Crystal record: YAg3Al2 (Cmmm)

YAg3Al2 was built from YCu3Al2 (Cmmm; itself a constructed crystal) by replacing Cu by Ag.

Method
We optimised the atoms and lattice with plane-wave r2SCAN in VASP, keeping the symmetry. For comparison we relaxed it with PBEsol (VASP), the machine-learned potential PET-OMat-S and BEEF-vdW (VASP).

Computing times, on virtual CPUs of a shared Intel Xeon server
Method | k-points | One run
r2SCAN (VASP) | 9×9×9 | not given
r2SCAN (GPAW) | 9×9×9 | 3 min on 8 CPUs
PBEsol (VASP) | 9×9×9 | not given
BEEF-vdW (VASP) | 9×9×9 | not given
rSCAN (VASP) | 9×9×9 | not given
PET-OMat-S | n/a | under 1 s on 1 CPU
One run is the wall time to compute the 6-atom cell from scratch, at fixed geometry with those k-points, plus any analysis of its bands, orbitals and charges, which differs between methods.

BEEF-vdW is a GGA with nonlocal correlation for dispersion forces, fitted with surface chemistry in mind. The density of states is a broadened average over interpolated bands, and can be 20% or more from the value at the Fermi level itself.

Structure
data_YAg3Al2
_symmetry_space_group_name_H-M 'Cmmm'
_symmetry_Int_Tables_number 65
_cell_length_a 5.365
_cell_length_b 9.511
_cell_length_c 4.458
_cell_angle_alpha 90
_cell_angle_beta 90
_cell_angle_gamma 90
loop_
_atom_site_label
_atom_site_fract_x
_atom_site_fract_y
_atom_site_fract_z
Al1 0.25 0.25 0.5
Ag1 0 0.5 0.5
Ag2 0 0.3233 0
Y1 0 0 0

Properties
Method | Formation energy (eV/atom) | Volume per atom (Å³) | Bulk modulus (GPa) | Density of states at E_F (states/eV per atom)
r2SCAN | −0.335 | 18.95 | n/a | 0.38
PBEsol | −0.351 | 18.54 | n/a | 0.39
PET-OMat-S | −0.320 | 19.34 | 88 | n/a
BEEF-vdW | −0.250 | 19.69 | n/a | 0.42

It has no band gap in r2SCAN, and the states at the Fermi level are mainly Y d, Ag p and Ag d.

Stability
At 0 K, PET-OMat-S finds no imaginary vibration in a supercell of 48 atoms.